Relaxed point defects in Sc2Ti2O7 (C2/m)

Each is one defect in a periodic cell, named by the atoms that it adds and removes. Nearby atoms may have rearranged, and its site needn't be the most stable one. Unless it was free, the lattice is the bulk crystal's, which may come from another functional.

Cu in place of one Sc atom (CuO42Sc11Ti12), loosely relaxed in r2SCAN:
66
Lattice="-0.9268 8.8922 5.0868 -0.9268 -8.8922 5.0868 9.5466 4.4461 -0.0084" pbc="T T T"
O 1.167 1.342 0.593
O 4.495 2.841 1.07
O 3.347 0.027 1.33
O 6.512 4.431 1.354
Ti 1.204 -0.005 1.905
Ti 4.416 4.416 1.996
O 9.059 4.462 2.447
O 5.897 -0.015 2.548
O 2.708 4.376 2.556
Ti 1.035 -4.347 3.041
Ti 4.154 0.009 3.058
Ti 0.973 4.438 3.073
Ti 7.35 4.42 3.056
O 2.042 0.032 3.643
O 8.494 -0.242 3.703
O 5.257 4.453 3.708
O 8.437 8.871 3.773
O 0.867 -2.809 3.967
O 4.152 1.543 4.046
O 0.95 2.84 4.014
O 7.35 2.854 3.991
O 4.121 -1.521 4.053
O 7.386 5.899 4.137
O 0.992 5.996 4.06
O 4.211 7.385 4.052
O 1.116 -5.799 4.23
O 7.363 -2.824 4.179
Cu -0.604 -6.349 4.543
Sc 2.219 -1.646 5.035
Sc 2.28 7.224 5.05
Sc 2.321 -7.248 5.077
Sc 5.408 -2.742 5.135
Sc 8.58 1.6 5.113
Sc 2.252 1.668 5.05
Sc -0.901 2.757 5.074
Sc 5.433 2.77 5.068
Sc -0.92 6.09 5.082
Sc 5.449 6.097 5.058
Sc 5.458 11.672 5.074
O 3.439 -2.963 6.042
O 6.659 1.484 5.999
O 0.288 -1.521 6.083
O 3.511 2.938 6.081
O 3.537 5.979 6.087
O 6.706 7.34 6.098
O 6.712 10.393 6.08
O 0.402 1.583 6.16
O 0.381 7.28 6.167
O 6.418 -1.574 6.345
O 2.461 -0.025 6.411
O -0.818 -4.354 6.543
O -0.717 4.44 6.453
O 5.64 4.441 6.474
Ti 0.349 0.007 7.089
Ti 6.716 -0.02 7.098
Ti 3.563 4.455 7.093
Ti 6.677 8.846 7.083
O -1.369 0.162 7.675
O 1.848 4.477 7.728
O 5.009 0.253 7.765
Ti 3.301 0.043 8.132
Ti 6.463 4.51 8.203
O 1.173 -0.007 8.779
O 4.399 4.492 8.805
O 3.192 1.616 9.111
O 6.479 2.96 9.165

Cu in place of one Sc atom (CuO42Sc11Ti12, charge +2), loosely relaxed in r2SCAN:
66
Lattice="-0.9268 8.8922 5.0868 -0.9268 -8.8922 5.0868 9.5466 4.4461 -0.0084" pbc="T T T"
O 1.25 1.361 0.595
O 4.532 2.853 0.961
O 3.392 0.041 1.309
O 6.501 4.469 1.372
Ti 1.217 0.019 1.906
Ti 4.447 4.397 1.965
O 9.051 4.462 2.398
O 2.707 4.313 2.477
O 5.916 -0.012 2.589
Ti 1.049 -4.359 3.032
Ti 4.166 0.023 3.048
Ti 1.033 4.441 3.061
Ti 7.363 4.397 3.067
O 2.037 0.069 3.629
O 8.512 -0.252 3.718
O 5.251 4.433 3.709
O 8.34 8.982 3.799
O 0.846 -2.814 3.969
O 4.08 -1.533 4.021
O 7.33 2.81 3.999
O 0.924 2.918 4.047
O 4.209 7.288 4.002
O 1.145 -5.871 4.137
O 4.173 1.536 4.075
O 7.399 5.887 4.127
O 1.008 5.978 4.055
O 7.328 -2.779 4.361
Cu -0.565 -6.361 4.548
Sc 2.188 -1.641 4.994
Sc 2.248 1.689 5.042
Sc 5.294 -2.776 5.081
Sc 8.593 1.621 5.068
Sc -0.927 2.769 5.1
Sc 5.415 2.813 5.079
Sc 5.474 6.077 5.084
Sc 2.293 7.197 5.079
Sc 5.511 11.67 5.092
Sc -0.895 6.154 5.156
O 3.399 -2.981 6.02
O 0.232 -1.528 6.096
O 0.368 1.561 6.108
O 3.52 2.948 6.09
O 3.554 5.984 6.097
O 6.704 7.375 6.084
O 6.753 10.439 6.139
O 6.71 1.712 6.242
O 0.441 7.288 6.19
O 2.398 -0.027 6.373
O -0.908 -4.473 6.513
O -0.701 4.447 6.451
O 5.658 4.48 6.526
O 5.852 -1.349 6.591
Ti 0.303 0.014 7.066
Ti 3.573 4.466 7.103
Ti 6.689 8.865 7.107
O 4.992 -0.346 7.237
Ti 6.874 0.19 7.157
O -1.345 0.28 7.8
O 1.867 4.488 7.751
Ti 3.203 -0.104 8.088
Ti 6.466 4.578 8.273
O 1.272 -0.027 8.728
O 4.397 4.507 8.835
O 3.457 1.414 9.045
O 6.502 3.007 9.194
Sc 1.452 1.615 10.115

Cu in place of one Sc atom (CuO42Sc11Ti12, charge +4, atomic moments summing to 1.8 μB), loosely relaxed in r2SCAN:
66
Lattice="-0.9268 8.8922 5.0868 -0.9268 -8.8922 5.0868 9.5466 4.4461 -0.0084" pbc="T T T"
O 4.611 2.894 0.984
O 0.912 1.772 1.111
O 3.258 0.18 1.328
O 6.561 4.517 1.355
Ti 4.446 4.431 1.995
Ti 1.3 -0.129 2.066
O 2.661 4.313 2.298
O -0.432 0.096 2.401
O 5.939 0.014 2.532
Ti 0.993 -4.31 2.988
Ti 1.014 4.429 2.989
Ti 7.387 4.451 3.032
Ti 4.2 0.045 3.053
O 8.679 -0.182 3.665
O 2.055 0.002 3.719
O 5.236 4.457 3.715
O 8.458 8.95 3.671
O 0.959 -2.743 3.848
O 4.103 -1.51 4.009
O 1.008 2.923 4.005
O 7.334 2.866 3.955
O 1.044 5.987 3.965
O 7.264 -2.682 4.067
O 4.176 1.529 4.087
O 7.367 5.943 4.08
O 4.162 7.288 4.128
O 0.443 -6.74 5.034
Sc 8.609 1.743 5.027
Sc -0.884 2.77 5.026
Sc -0.863 6.159 5.009
Sc 5.314 -2.759 5.055
Sc 2.25 -1.651 5.09
Cu 8.131 -1.4 5.057
Sc 2.27 1.683 5.097
Sc 5.41 2.83 5.09
Sc 5.486 6.087 5.097
Sc 2.272 7.182 5.065
Sc 5.598 11.717 5.102
O 6.585 -1.355 5.969
O 6.769 7.414 6.037
O 3.484 -2.915 6.098
O 0.307 -1.537 6.079
O 0.38 1.566 6.098
O 6.841 10.43 6.09
O 6.753 1.726 6.194
O 3.516 2.904 6.154
O 0.431 7.273 6.159
O -0.875 -4.495 6.313
O 3.264 5.851 6.254
O 2.436 -0.025 6.432
O -0.564 4.498 6.379
O 5.604 4.498 6.485
Ti 6.706 8.889 7.05
Ti 0.36 0.022 7.071
Ti 6.699 0.176 7.104
Ti 3.376 4.35 7.238
O 4.996 -0.279 7.452
O -1.331 0.205 7.718
Ti 3.312 -0.131 8.118
O 1.71 3.844 8.184
Ti 6.488 4.583 8.151
O 1.258 0.035 8.764
O 4.363 4.497 8.838
O 3.534 1.397 9.136
O 6.514 3.037 9.136
Sc 1.746 1.635 10.038

Cu in place of one Sc atom (CuO42Sc11Ti12, charge +1, atomic moments summing to 0.8 μB), loosely relaxed in r2SCAN:
66
Lattice="-0.9268 8.8922 5.0868 -0.9268 -8.8922 5.0868 9.5466 4.4461 -0.0084" pbc="T T T"
O 1.212 1.354 0.597
O 4.509 2.848 1.022
O 3.365 0.034 1.322
O 6.503 4.445 1.361
Ti 1.211 0.008 1.909
Ti 4.426 4.408 1.987
O 9.054 4.474 2.419
O 2.706 4.353 2.517
O 5.907 -0.016 2.566
Ti 1.041 -4.352 3.035
Ti 4.161 0.013 3.051
Ti 0.995 4.44 3.064
Ti 7.355 4.408 3.058
O 2.037 0.051 3.639
O 8.504 -0.249 3.711
O 5.253 4.443 3.71
O 8.421 8.919 3.781
O 0.86 -2.809 3.964
O 4.092 -1.535 4.027
O 7.342 2.829 3.983
O 0.944 2.875 4.027
O 4.188 7.324 4.02
O 4.166 1.534 4.063
O 7.387 5.894 4.129
O 0.999 5.992 4.053
O 1.134 -5.828 4.189
O 7.347 -2.803 4.283
Cu -0.579 -6.355 4.549
Sc 2.199 -1.644 5.016
Sc 2.251 1.676 5.048
Sc 2.348 -7.262 5.054
Sc 5.329 -2.777 5.091
Sc 8.589 1.608 5.092
Sc -0.912 2.761 5.082
Sc 5.425 2.793 5.073
Sc -0.905 6.118 5.115
Sc 5.456 6.089 5.069
Sc 2.277 7.209 5.067
Sc 5.482 11.666 5.095
O 3.425 -2.963 6.04
O 0.258 -1.523 6.088
O 0.384 1.569 6.134
O 6.706 1.625 6.124
O 3.516 2.942 6.083
O 3.54 5.98 6.092
O 6.704 7.353 6.091
O 6.734 10.408 6.104
O 0.405 7.284 6.18
O 6.273 -1.481 6.369
O 2.43 -0.033 6.396
O -0.851 -4.417 6.52
O -0.71 4.44 6.451
O 5.645 4.463 6.502
Ti 0.31 0.011 7.081
Ti 6.795 0.11 7.132
Ti 3.565 4.458 7.094
Ti 6.685 8.85 7.094
O 4.995 0.022 7.594
O -1.372 0.223 7.735
O 1.857 4.476 7.74
Ti 3.225 -0.034 8.119
Ti 6.452 4.541 8.245
O 1.203 -0.011 8.758
O 4.397 4.491 8.818
O 3.314 1.515 9.094
O 6.483 2.971 9.171

Cu in place of one Sc atom (CuO42Sc11Ti12, charge +3, atomic moments summing to 0.9 μB), loosely relaxed in r2SCAN:
66
Lattice="-0.9268 8.8922 5.0868 -0.9268 -8.8922 5.0868 9.5466 4.4461 -0.0084" pbc="T T T"
O 4.566 2.888 0.99
O 3.331 0.131 1.306
O 1.223 1.914 1.33
O 6.553 4.492 1.359
Ti 1.301 -0.053 2.033
Ti 4.449 4.432 1.992
O -0.429 0.156 2.398
O 2.677 4.356 2.36
O 5.979 0.02 2.6
Ti 0.983 -4.269 2.951
Ti 4.222 0.053 3.047
Ti 0.997 4.408 2.977
Ti 7.389 4.466 3.034
O 8.729 -0.133 3.624
O 2.069 0.022 3.691
O 5.245 4.462 3.715
O 8.442 8.923 3.653
O 0.987 -2.693 3.795
O 1.015 5.978 3.939
O 4.125 -1.502 4.009
O 7.358 2.887 3.959
O 7.32 -2.771 4.144
O 4.178 1.542 4.085
O 1.013 2.946 4.055
O 7.354 5.962 4.079
O 4.161 7.298 4.133
Sc 8.617 1.696 4.996
Sc -0.888 2.775 5.033
Sc -0.879 6.158 4.971
Sc 2.25 7.176 5.044
O 0.44 -6.69 5.1
Sc 5.342 -2.767 5.056
Sc 2.261 -1.646 5.065
Sc 2.268 1.681 5.099
Sc 5.421 2.834 5.096
Sc 5.481 6.091 5.108
Sc 5.556 11.695 5.097
Cu 8.153 -1.492 5.152
O 6.591 -1.422 6.023
O 3.487 -2.919 6.081
O 0.321 -1.575 6.058
O 0.358 1.534 6.09
O 6.756 1.687 6.145
O 0.384 7.371 6.066
O 6.774 7.399 6.069
O 6.823 10.427 6.082
O 3.522 2.885 6.166
O 3.239 5.84 6.24
O -0.875 -4.524 6.304
O -0.552 4.522 6.33
O 2.426 -0.031 6.42
O 5.584 4.506 6.489
Ti 0.338 -0.018 7.053
Ti 6.675 0.138 7.081
Ti 6.738 8.896 7.071
Ti 3.353 4.341 7.238
O 4.961 -0.179 7.476
O -1.362 0.111 7.671
Ti 3.284 -0.115 8.123
O 1.694 3.846 8.157
Ti 6.47 4.559 8.161
O 1.226 0.019 8.748
O 4.337 4.486 8.836
O 3.461 1.418 9.141
O 6.456 2.986 9.098
Sc 1.667 1.631 10.042

One O vacancy (O41Sc12Ti12), relaxed in r2SCAN:
65
Lattice="-0.9268 8.8922 5.0868 -0.9268 -8.8922 5.0868 7.6929 -13.3384 10.1652" pbc="T T T"
Ti 1.005 -4.481 3.097
O 0.985 -5.995 4.133
O 1.016 -2.952 4.093
Sc 2.263 -7.24 5.136
Sc -0.911 -2.777 5.07
Sc 2.259 -1.676 5.106
Sc -0.911 2.778 5.07
O 3.558 -5.967 6.129
O 0.347 -1.54 6.118
O 0.348 1.537 6.11
O 0.235 -7.399 6.187
O 2.526 -8.891 6.424
O -0.766 -4.433 6.46
O -0.749 4.433 6.463
Ti 3.494 -4.432 7.122
Ti 0.327 0.001 7.105
Ti 0.095 -8.894 7.198
O 1.755 -4.395 7.554
O -1.39 0 7.63
O 5.011 -8.944 7.698
Ti 3.272 -8.906 8.13
Ti 0.063 -4.412 8.175
O 1.012 -8.899 8.829
O 4.24 -4.447 8.828
O 1.131 0.006 8.822
O 6.419 -11.798 9.134
O 3.185 -10.437 9.131
O 3.208 -7.371 9.123
O 0.083 -5.943 9.169
O 0.051 -2.896 9.208
O 3.233 -1.525 9.161
Sc 4.507 -11.662 10.146
Sc 4.503 -6.098 10.116
Sc 1.325 -7.231 10.174
Sc 1.327 -1.638 10.206
O 5.781 -7.344 11.119
O 2.654 -11.794 11.208
O 5.75 -10.387 11.159
O 2.629 -5.994 11.17
O 2.606 -2.921 11.178
O -0.689 -1.491 11.265
O 4.827 -13.332 11.51
O 4.708 -4.452 11.517
O 1.519 -8.893 11.551
Ti 5.761 -8.858 12.155
Ti 2.577 -4.459 12.164
O 4.056 -8.84 12.74
O 0.856 -4.498 12.686
Ti 5.744 -13.337 13.141
Ti 5.512 -4.447 13.234
Ti 2.335 -8.879 13.261
O 6.605 -17.798 13.879
O 6.588 -8.879 13.876
O 3.394 -4.445 13.875
O 5.605 -14.832 14.152
O 5.601 -11.847 14.161
O 5.491 -5.983 14.229
O 2.283 -7.344 14.256
Sc 3.585 -11.7 15.22
Sc 6.75 -19.454 15.269
Sc 6.75 -7.225 15.269
Sc 3.587 -6.107 15.252
O 4.861 -10.443 16.218
O 4.83 -7.396 16.256
Ti 4.849 -8.926 17.251
